Relaxed structures from a DFT study of Rh on Al's site at the 1/2⟨110⟩ edge dislocation in Al (Fm-3m)

They can include metastable forms and reference structures, such as a clean host or a free molecule. Learned potentials proposed many of the starting structures, and made any amorphous part.

The defect in the dipole's cell (Al743Rh), relaxed in PBEsol with the first 502 atoms held:
744
Lattice="44.2214 0 0 0.0733 27.8419 2.4589 0 0 9.8355" pbc="T T T"
Al 5.705 1.381 0.748
Al 17.616 1.38 0.744
Al 8.663 1.494 0.717
Al 11.652 1.538 0.703
Al 14.649 1.497 0.713
Al 26.454 0.918 0.82
Al 23.516 1.069 0.798
Al 2.763 1.239 0.775
Al 20.571 1.227 0.774
Al 23.913 7.932 0.781
Al 21.132 8.079 0.795
Al 18.395 8.247 0.841
Al 4.997 8.258 0.827
Al 7.69 8.405 0.917
Al 15.707 8.394 0.939
Al 10.361 8.413 1.019
Al 13.035 8.398 1.031
Al 7.086 3.719 1.524
Al 16.238 3.718 1.517
Al 10.112 3.793 1.476
Al 13.195 3.79 1.47
Al 25.085 3.265 1.61
Al 22.164 3.411 1.589
Al 4.118 3.578 1.564
Al 19.221 3.568 1.561
Al 25.406 10.202 1.598
Al 22.637 10.352 1.61
Al 3.505 10.539 1.625
Al 19.889 10.521 1.634
Al 28.343 17.11 1.567
Al 25.61 17.272 1.602
Al 22.864 17.443 1.628
Al 0.529 17.454 1.637
Al 3.306 17.599 1.646
Al 20.097 17.596 1.641
Al 6.101 17.719 1.649
Al 17.312 17.719 1.646
Al 8.904 17.8 1.65
Al 11.71 17.828 1.65
Al 14.514 17.8 1.649
Al 6.241 10.697 1.658
Al 17.155 10.689 1.668
Al 8.977 10.79 1.696
Al 11.7 10.8 1.716
Al 14.421 10.78 1.704
Al 11.655 6.036 2.095
Al 8.524 6.027 2.199
Al 14.783 6.018 2.173
Al 32.456 19.421 2.204
Al 35.13 19.397 2.23
Al 5.454 5.922 2.335
Al 17.883 5.912 2.322
Al 29.784 19.413 2.287
Al 37.802 19.424 2.337
Al 23.745 5.62 2.411
Al 20.845 5.761 2.386
Al 24.095 12.63 2.425
Al 21.346 12.799 2.448
Al 27.1 19.546 2.389
Al 40.5 19.578 2.42
Al 24.37 19.717 2.442
Al 1.468 26.739 2.443
Al 22.008 26.727 2.445
Al 4.394 26.88 2.424
Al 19.069 26.879 2.423
Al 7.321 27.003 2.404
Al 16.133 27.007 2.401
Al 4.802 12.976 2.467
Al 18.598 12.964 2.473
Al 7.563 13.094 2.491
Al 10.326 13.146 2.512
Al 13.083 13.143 2.515
Al 15.841 13.085 2.497
Al 43.249 19.729 2.456
Al 1.818 19.867 2.466
Al 21.592 19.866 2.459
Al 4.633 19.992 2.464
Al 18.784 19.995 2.46
Al 7.463 20.091 2.46
Al 10.297 20.148 2.455
Al 13.13 20.15 2.454
Al 15.961 20.096 2.456
Al 27.911 26.417 2.5
Al 24.955 26.569 2.469
Al 22.045 1.147 3.245
Al 4.233 1.311 3.221
Al 19.095 1.305 3.219
Al 7.181 1.444 3.191
Al 16.135 1.446 3.186
Al 10.153 1.526 3.166
Al 13.155 1.528 3.164
Al 22.517 8.003 3.244
Al 25.527 14.91 3.235
Al 24.986 0.992 3.268
Al 19.757 8.16 3.271
Al 6.349 8.34 3.325
Al 17.047 8.333 3.343
Al 22.78 15.08 3.26
Al 20.027 15.244 3.281
Al 3.373 15.255 3.282
Al 6.145 15.385 3.292
Al 17.263 15.379 3.293
Al 8.927 15.467 3.3
Al 11.709 15.494 3.305
Al 14.488 15.464 3.302
Al 26.151 21.96 3.344
Al 41.551 21.98 3.324
Al 0.233 22.114 3.297
Al 23.22 22.108 3.301
Al 3.112 22.243 3.283
Al 20.329 22.245 3.282
Al 5.983 22.359 3.272
Al 8.851 22.444 3.263
Al 14.583 22.448 3.261
Al 17.453 22.364 3.269
Al 11.717 22.477 3.258
Al 9.027 8.428 3.433
Al 38.572 21.845 3.403
Al 11.697 8.394 3.499
Al 14.37 8.41 3.452
Al 29.195 21.825 3.464
Al 32.335 21.783 3.596
Al 35.453 21.777 3.557
Al 11.652 3.796 3.923
Al 20.697 3.488 4.035
Al 17.735 3.647 4
Al 5.596 3.651 4.005
Al 8.59 3.769 3.958
Al 14.726 3.768 3.95
Al 29.711 17.058 4.007
Al 26.977 17.185 4.044
Al 23.627 3.337 4.059
Al 24.019 10.274 4.062
Al 21.261 10.434 4.079
Al 4.874 10.62 4.099
Al 18.521 10.609 4.109
Al 15.787 10.747 4.146
Al 7.609 10.757 4.136
Al 24.239 17.359 4.075
Al 43.371 17.377 4.088
Al 1.915 17.529 4.102
Al 21.483 17.522 4.095
Al 4.702 17.663 4.107
Al 18.706 17.662 4.103
Al 7.502 17.765 4.108
Al 10.307 17.821 4.109
Al 13.113 17.821 4.108
Al 15.914 17.766 4.107
Al 39.931 24.183 4.148
Al 24.828 24.307 4.126
Al 42.873 24.327 4.119
Al 1.567 24.467 4.101
Al 21.895 24.46 4.102
Al 4.472 24.598 4.084
Al 18.979 24.6 4.082
Al 7.372 24.71 4.068
Al 16.072 24.715 4.065
Al 10.271 24.779 4.057
Al 13.17 24.782 4.056
Al 10.341 10.801 4.169
Al 13.059 10.794 4.173
Al 30.812 24.04 4.214
Al 33.891 24.019 4.233
Al 27.795 24.149 4.164
Al 36.945 24.056 4.194
Al 10.096 6.039 4.586
Al 13.213 6.032 4.57
Al 6.968 5.985 4.738
Al 16.353 5.978 4.715
Al 31.12 19.407 4.694
Al 33.794 19.418 4.661
Al 36.464 19.389 4.739
Al 19.376 5.836 4.822
Al 3.973 5.853 4.828
Al 28.445 19.463 4.802
Al 39.144 19.496 4.844
Al 11.724 27.094 4.846
Al 25.187 5.554 4.878
Al 22.299 5.689 4.859
Al 25.473 12.552 4.875
Al 22.72 12.714 4.894
Al 3.424 12.899 4.914
Al 19.973 12.884 4.919
Al 6.181 13.042 4.938
Al 17.221 13.032 4.944
Al 25.742 19.634 4.881
Al 41.868 19.656 4.902
Al 0.419 19.799 4.922
Al 22.986 19.793 4.912
Al 3.223 19.931 4.925
Al 20.191 19.933 4.919
Al 6.047 20.046 4.921
Al 17.374 20.05 4.917
Al 8.88 20.126 4.916
Al 14.546 20.129 4.914
Al 11.713 20.156 4.913
Al 26.432 26.49 4.943
Al 23.481 26.648 4.915
Al 44.226 26.667 4.911
Al 2.931 26.811 4.892
Al 20.538 26.804 4.893
Al 5.857 26.946 4.872
Al 17.601 26.947 4.871
Al 8.787 27.05 4.854
Al 14.664 27.054 4.852
Al 8.945 13.128 4.961
Al 14.462 13.121 4.967
Al 11.705 13.151 4.976
Al 29.393 26.355 4.975
Al 8.663 1.494 5.635
Al 11.652 1.538 5.621
Al 14.649 1.497 5.631
Al 26.454 0.919 5.738
Al 23.516 1.069 5.716
Al 2.763 1.239 5.692
Al 20.571 1.227 5.692
Al 5.705 1.381 5.666
Al 17.616 1.38 5.662
Al 23.913 7.932 5.698
Al 21.132 8.079 5.712
Al 4.997 8.258 5.745
Al 26.903 14.833 5.681
Al 24.154 14.994 5.707
Al 1.99 15.178 5.734
Al 21.405 15.164 5.73
Al 4.758 15.325 5.746
Al 18.647 15.317 5.747
Al 1.674 22.179 5.749
Al 21.772 22.178 5.749
Al 4.548 22.304 5.736
Al 18.89 22.308 5.734
Al 7.418 22.407 5.726
Al 16.018 22.412 5.723
Al 10.284 22.468 5.719
Al 13.15 22.47 5.718
Al 18.395 8.247 5.759
Al 7.69 8.405 5.835
Al 7.536 15.433 5.756
Al 15.876 15.428 5.757
Al 10.318 15.488 5.762
Al 13.099 15.486 5.763
Al 27.652 21.885 5.85
Al 40.076 21.911 5.812
Al 24.678 22.036 5.776
Al 43.008 22.048 5.767
Al 10.361 8.413 5.937
Al 13.035 8.397 5.948
Al 15.707 8.394 5.856
Al 37.025 21.797 5.938
Al 30.769 21.792 6.005
Al 33.892 21.778 6.059
Al 7.086 3.719 6.442
Al 16.238 3.718 6.435
Al 10.112 3.792 6.393
Al 13.195 3.789 6.388
Al 25.085 3.265 6.528
Al 22.164 3.411 6.507
Al 4.118 3.578 6.481
Al 19.221 3.568 6.479
Al 25.406 10.202 6.516
Al 22.637 10.352 6.528
Al 3.505 10.539 6.543
Al 28.343 17.11 6.485
Al 25.61 17.272 6.52
Al 22.864 17.443 6.545
Al 20.435 24.532 6.55
Al 5.922 24.658 6.534
Al 17.525 24.662 6.532
Al 8.822 24.752 6.52
Al 11.72 24.79 6.514
Al 14.621 24.756 6.518
Al 19.889 10.521 6.552
Al 6.241 10.697 6.576
Al 17.155 10.689 6.586
Al 8.977 10.79 6.614
Al 11.7 10.8 6.634
Al 14.421 10.78 6.622
Al 0.529 17.454 6.555
Al 3.306 17.599 6.564
Al 20.097 17.596 6.559
Al 6.101 17.719 6.567
Al 17.312 17.719 6.564
Al 8.904 17.8 6.567
Al 11.71 17.828 6.567
Al 14.514 17.8 6.566
Al 29.296 24.082 6.648
Al 38.444 24.113 6.628
Al 26.307 24.227 6.601
Al 41.407 24.255 6.591
Al 0.112 24.398 6.568
Al 23.359 24.385 6.572
Al 3.02 24.534 6.551
Al 32.348 24.023 6.691
Al 35.428 24.026 6.677
Al 11.655 6.036 7.013
Al 8.525 6.027 7.116
Al 14.782 6.018 7.09
Al 32.456 19.421 7.122
Al 35.13 19.397 7.148
Al 17.883 5.912 7.24
Al 29.784 19.413 7.205
Al 23.745 5.62 7.328
Al 20.845 5.761 7.304
Al 5.454 5.922 7.253
Al 24.095 12.63 7.343
Al 37.801 19.424 7.254
Al 27.1 19.546 7.307
Al 40.499 19.578 7.338
Al 4.394 26.88 7.342
Al 19.069 26.879 7.341
Al 7.321 27.003 7.321
Al 16.133 27.007 7.319
Al 10.255 27.081 7.307
Al 13.195 27.084 7.307
Al 21.346 12.799 7.365
Al 4.802 12.976 7.385
Al 18.598 12.964 7.391
Al 7.563 13.094 7.408
Al 10.326 13.146 7.43
Al 13.083 13.143 7.433
Al 15.841 13.085 7.415
Al 24.37 19.717 7.36
Al 43.249 19.729 7.374
Al 1.818 19.867 7.383
Al 21.592 19.866 7.376
Al 4.633 19.992 7.382
Al 18.784 19.995 7.377
Al 7.463 20.091 7.377
Al 10.297 20.148 7.373
Al 13.13 20.15 7.372
Al 15.961 20.096 7.374
Al 27.911 26.417 7.418
Al 24.955 26.569 7.387
Al 1.468 26.739 7.361
Al 22.008 26.727 7.363
Al 4.233 1.311 8.139
Al 19.095 1.305 8.136
Al 7.181 1.444 8.108
Al 16.135 1.446 8.104
Al 10.153 1.526 8.083
Al 13.154 1.528 8.081
Al 24.986 0.992 8.185
Al 22.045 1.147 8.163
Al 22.518 8.003 8.161
Al 19.757 8.159 8.188
Al 6.349 8.34 8.242
Al 25.527 14.91 8.153
Al 22.78 15.08 8.178
Al 20.027 15.244 8.198
Al 3.373 15.255 8.199
Al 6.145 15.385 8.21
Al 17.263 15.379 8.211
Al 8.927 15.467 8.218
Al 11.709 15.494 8.223
Al 14.488 15.464 8.22
Al 41.551 21.98 8.242
Al 0.233 22.114 8.215
Al 23.22 22.108 8.219
Al 3.112 22.243 8.201
Al 20.329 22.245 8.2
Al 5.983 22.359 8.19
Al 8.851 22.444 8.18
Al 14.583 22.448 8.178
Al 17.453 22.364 8.187
Al 11.717 22.477 8.176
Al 17.047 8.334 8.26
Al 38.571 21.845 8.321
Al 26.151 21.96 8.262
Al 9.026 8.428 8.35
Al 11.697 8.394 8.416
Al 14.37 8.41 8.369
Al 29.195 21.825 8.382
Al 32.335 21.783 8.514
Al 35.454 21.777 8.475
Al 11.652 3.796 8.841
Al 17.735 3.647 8.917
Al 5.597 3.651 8.922
Al 8.59 3.769 8.875
Al 14.726 3.768 8.867
Al 29.711 17.058 8.924
Al 23.627 3.337 8.976
Al 20.697 3.488 8.953
Al 24.019 10.274 8.979
Al 21.261 10.434 8.996
Al 4.874 10.62 9.017
Al 18.522 10.609 9.026
Al 26.977 17.185 8.961
Al 24.239 17.359 8.993
Al 43.371 17.377 9.005
Al 1.915 17.529 9.019
Al 21.483 17.522 9.012
Al 4.702 17.663 9.024
Al 18.706 17.662 9.021
Al 7.502 17.765 9.025
Al 10.307 17.821 9.026
Al 13.113 17.821 9.025
Al 15.914 17.766 9.024
Al 24.828 24.307 9.044
Al 42.874 24.327 9.037
Al 1.567 24.467 9.018
Al 21.895 24.46 9.019
Al 4.472 24.598 9.001
Al 18.979 24.6 8.999
Al 7.372 24.71 8.985
Al 16.072 24.715 8.983
Al 10.271 24.779 8.975
Al 13.17 24.782 8.974
Al 15.787 10.747 9.063
Al 7.609 10.757 9.053
Al 10.341 10.801 9.086
Al 13.059 10.794 9.09
Al 30.812 24.04 9.132
Al 27.795 24.149 9.081
Al 36.945 24.057 9.111
Al 39.931 24.182 9.066
Al 33.891 24.019 9.151
Al 10.095 6.039 9.503
Al 13.213 6.032 9.488
Al 16.352 5.978 9.631
Al 31.12 19.407 9.612
Al 33.794 19.418 9.578
Al 19.376 5.836 9.739
Al 3.973 5.853 9.745
Al 6.968 5.985 9.654
Al 36.464 19.389 9.656
Al 28.445 19.463 9.719
Al 25.187 5.554 9.795
Al 22.299 5.689 9.777
Al 25.473 12.552 9.792
Al 22.72 12.714 9.812
Al 3.424 12.899 9.832
Al 19.973 12.884 9.837
Al 39.145 19.496 9.761
Al 25.742 19.634 9.798
Al 41.868 19.656 9.819
Al 0.419 19.799 9.839
Al 22.986 19.793 9.829
Al 3.223 19.932 9.842
Al 20.191 19.933 9.836
Al 6.047 20.046 9.838
Al 17.374 20.05 9.834
Al 8.88 20.126 9.833
Al 14.546 20.129 9.831
Al 11.713 20.156 9.83
Al 23.481 26.648 9.833
Al 44.226 26.667 9.828
Al 2.931 26.811 9.81
Al 20.538 26.804 9.81
Al 5.857 26.946 9.79
Al 17.601 26.948 9.788
Al 8.787 27.05 9.771
Al 11.724 27.094 9.764
Al 14.664 27.054 9.77
Al 6.181 13.042 9.855
Al 17.221 13.032 9.861
Al 8.945 13.128 9.878
Al 14.462 13.122 9.884
Al 11.705 13.151 9.893
Al 29.393 26.355 9.893
Al 26.432 26.49 9.86
Al 26.903 14.833 10.599
Al 24.154 14.994 10.624
Al 21.405 15.164 10.648
Al 7.418 22.407 10.643
Al 16.018 22.412 10.64
Al 10.284 22.468 10.636
Al 13.15 22.47 10.635
Al 1.99 15.178 10.651
Al 4.758 15.325 10.664
Al 18.647 15.317 10.664
Al 7.536 15.433 10.673
Al 15.876 15.428 10.674
Al 10.318 15.488 10.68
Al 13.099 15.486 10.681
Al 40.076 21.911 10.729
Al 24.677 22.036 10.693
Al 43.008 22.048 10.684
Al 1.674 22.179 10.666
Al 21.772 22.178 10.667
Al 4.548 22.304 10.654
Al 18.89 22.308 10.651
Al 27.652 21.885 10.767
Al 30.769 21.792 10.922
Al 37.025 21.797 10.855
Al 33.892 21.778 10.976
Al 17.525 24.662 11.449
Al 8.822 24.751 11.437
Al 11.72 24.79 11.431
Al 14.621 24.756 11.435
Al 38.444 24.113 11.545
Al 26.307 24.227 11.519
Al 41.407 24.255 11.508
Al 0.112 24.398 11.485
Al 23.359 24.385 11.489
Al 3.02 24.534 11.468
Al 20.435 24.532 11.468
Al 5.922 24.658 11.452
Al 32.348 24.023 11.608
Al 35.428 24.026 11.594
Al 29.296 24.082 11.565
Al 10.255 27.081 12.225
Al 13.195 27.084 12.224
Al 29.395 0.799 0.84
Al 38.193 0.834 0.837
Al 41.12 0.96 0.816
Al 44.049 1.097 0.795
Al 29.56 7.707 0.782
Al 32.414 7.668 0.798
Al 35.253 7.67 0.843
Al 38.01 7.73 0.834
Al 26.73 7.804 0.783
Al 40.843 7.841 0.785
Al 43.679 7.963 0.772
Al 2.248 8.104 0.788
Al 32.334 0.735 0.854
Al 35.273 0.749 0.852
Al 31.077 17.029 1.534
Al 33.796 17.014 1.527
Al 33.802 3.037 1.646
Al 27.996 3.139 1.628
Al 30.903 3.059 1.639
Al 36.695 3.112 1.644
Al 39.589 3.183 1.625
Al 42.494 3.304 1.603
Al 1.186 3.436 1.588
Al 30.995 10.005 1.591
Al 33.78 9.998 1.583
Al 36.603 9.963 1.627
Al 28.197 10.079 1.595
Al 39.419 10.119 1.586
Al 42.195 10.23 1.595
Al 0.749 10.376 1.606
Al 36.522 17.031 1.552
Al 39.258 17.135 1.588
Al 41.995 17.296 1.618
Al 29.504 5.393 2.432
Al 32.396 5.358 2.446
Al 26.629 5.493 2.426
Al 40.935 5.54 2.427
Al 43.835 5.652 2.405
Al 2.508 5.785 2.388
Al 32.406 12.325 2.399
Al 35.191 12.296 2.4
Al 29.63 12.373 2.403
Al 37.964 12.359 2.408
Al 26.856 12.481 2.41
Al 40.742 12.504 2.418
Al 43.508 12.653 2.429
Al 2.046 12.818 2.445
Al 35.266 5.41 2.46
Al 38.056 5.478 2.454
Al 30.881 26.311 2.529
Al 33.881 26.283 2.537
Al 36.864 26.335 2.52
Al 39.817 26.456 2.489
Al 42.757 26.597 2.462
Al 1.296 1.167 3.244
Al 30.977 7.679 3.244
Al 33.866 7.662 3.245
Al 28.144 7.752 3.241
Al 39.394 7.779 3.238
Al 25.319 7.866 3.239
Al 42.271 7.899 3.234
Al 0.856 8.033 3.238
Al 31.041 14.686 3.191
Al 33.802 14.658 3.184
Al 36.558 14.673 3.202
Al 28.281 14.767 3.211
Al 39.317 14.783 3.223
Al 42.076 14.934 3.249
Al 33.807 0.73 3.312
Al 30.861 0.753 3.304
Al 36.735 0.8 3.301
Al 27.923 0.852 3.29
Al 39.655 0.893 3.283
Al 42.589 1.023 3.26
Rh 36.629 7.692 3.253
Al 3.629 8.179 3.261
Al 0.611 15.098 3.267
Al 2.648 3.506 4.035
Al 35.233 9.941 4.031
Al 32.423 9.977 4.044
Al 37.975 10.005 4.033
Al 40.776 10.151 4.047
Al 32.44 17.014 3.986
Al 35.158 17.014 3.994
Al 37.888 17.069 4.028
Al 32.351 3.032 4.098
Al 29.453 3.092 4.092
Al 35.253 3.079 4.098
Al 26.542 3.2 4.078
Al 38.14 3.155 4.088
Al 41.047 3.233 4.068
Al 43.947 3.369 4.053
Al 29.6 10.039 4.055
Al 26.802 10.137 4.054
Al 43.581 10.303 4.061
Al 2.126 10.457 4.072
Al 40.624 17.211 4.065
Al 33.778 5.331 4.907
Al 28.066 5.441 4.89
Al 30.936 5.364 4.898
Al 36.663 5.44 4.861
Al 39.554 5.461 4.894
Al 42.4 5.591 4.874
Al 1.059 5.72 4.857
Al 31.019 12.338 4.858
Al 33.799 12.314 4.852
Al 36.579 12.317 4.851
Al 28.241 12.422 4.864
Al 39.357 12.438 4.867
Al 42.128 12.573 4.881
Al 0.669 12.737 4.895
Al 41.288 26.526 4.933
Al 32.379 26.286 4.994
Al 35.381 26.297 4.99
Al 38.34 26.388 4.964
Al 38.011 7.736 5.642
Al 32.422 14.662 5.642
Al 35.18 14.664 5.647
Al 38.198 0.831 5.747
Al 41.123 0.956 5.73
Al 44.05 1.095 5.712
Al 29.56 7.712 5.705
Al 32.413 7.659 5.696
Al 35.25 7.677 5.651
Al 26.729 7.805 5.698
Al 40.845 7.833 5.684
Al 43.678 7.967 5.695
Al 2.248 8.105 5.703
Al 29.663 14.716 5.658
Al 37.936 14.725 5.669
Al 40.697 14.85 5.694
Al 43.452 15.013 5.717
Al 32.333 0.732 5.768
Al 35.271 0.747 5.763
Al 29.394 0.797 5.758
Al 33.797 17.009 6.444
Al 27.998 3.141 6.544
Al 36.695 3.082 6.549
Al 39.594 3.175 6.542
Al 42.495 3.299 6.522
Al 1.184 3.437 6.503
Al 31.009 10.001 6.503
Al 33.822 9.976 6.494
Al 36.604 10.029 6.544
Al 28.197 10.083 6.514
Al 39.382 10.096 6.495
Al 42.183 10.225 6.506
Al 0.749 10.381 6.524
Al 31.077 17.028 6.452
Al 36.522 17.028 6.468
Al 39.257 17.131 6.505
Al 41.995 17.295 6.536
Al 33.802 3.032 6.563
Al 30.903 3.053 6.556
Al 35.234 5.372 7.326
Al 38.093 5.439 7.318
Al 26.626 5.493 7.343
Al 40.967 5.529 7.346
Al 43.838 5.654 7.325
Al 2.511 5.785 7.304
Al 32.408 12.318 7.314
Al 35.187 12.329 7.314
Al 29.629 12.371 7.321
Al 37.969 12.389 7.321
Al 26.857 12.48 7.329
Al 40.743 12.499 7.333
Al 43.51 12.652 7.347
Al 32.367 5.346 7.366
Al 29.502 5.395 7.354
Al 2.046 12.818 7.363
Al 30.881 26.31 7.447
Al 36.864 26.334 7.436
Al 39.82 26.452 7.406
Al 42.758 26.596 7.379
Al 33.879 26.279 7.454
Al 31.044 14.682 8.108
Al 33.799 14.663 8.1
Al 36.557 14.687 8.119
Al 28.283 14.765 8.128
Al 39.319 14.787 8.14
Al 33.801 0.726 8.231
Al 30.865 0.756 8.224
Al 36.735 0.784 8.218
Al 27.927 0.854 8.208
Al 39.661 0.888 8.203
Al 42.584 1.026 8.181
Al 1.293 1.168 8.162
Al 30.971 7.68 8.164
Al 33.806 7.66 8.165
Al 36.631 7.698 8.159
Al 28.138 7.752 8.16
Al 39.455 7.782 8.153
Al 25.318 7.866 8.156
Al 42.28 7.9 8.151
Al 0.863 8.033 8.155
Al 3.63 8.178 8.179
Al 42.074 14.931 8.165
Al 0.609 15.096 8.184
Al 32.438 17.018 8.903
Al 35.158 17.012 8.912
Al 37.889 17.068 8.947
Al 32.353 3.04 9.02
Al 35.247 3.048 9.018
Al 29.45 3.094 9.01
Al 38.145 3.123 9.006
Al 26.542 3.199 8.996
Al 41.041 3.241 8.991
Al 43.949 3.371 8.971
Al 2.647 3.507 8.953
Al 29.596 10.038 8.97
Al 32.396 9.99 8.962
Al 35.203 9.981 8.997
Al 38.001 10.042 8.997
Al 26.799 10.137 8.974
Al 40.801 10.165 8.964
Al 43.585 10.303 8.975
Al 2.13 10.458 8.991
Al 40.625 17.213 8.981
Al 28.065 5.437 9.806
Al 30.949 5.369 9.824
Al 33.826 5.354 9.835
Al 36.663 5.376 9.775
Al 39.501 5.483 9.819
Al 42.386 5.595 9.798
Al 1.061 5.718 9.774
Al 31.017 12.342 9.775
Al 33.798 12.319 9.769
Al 36.578 12.348 9.782
Al 28.241 12.42 9.784
Al 39.355 12.44 9.784
Al 42.127 12.576 9.799
Al 0.667 12.736 9.814
Al 32.377 26.284 9.912
Al 35.377 26.299 9.908
Al 38.343 26.39 9.881
Al 41.29 26.523 9.851
Al 29.662 14.717 10.577
Al 32.422 14.665 10.562
Al 35.178 14.669 10.57
Al 37.938 14.729 10.592
Al 40.698 14.853 10.614
Al 43.452 15.014 10.635
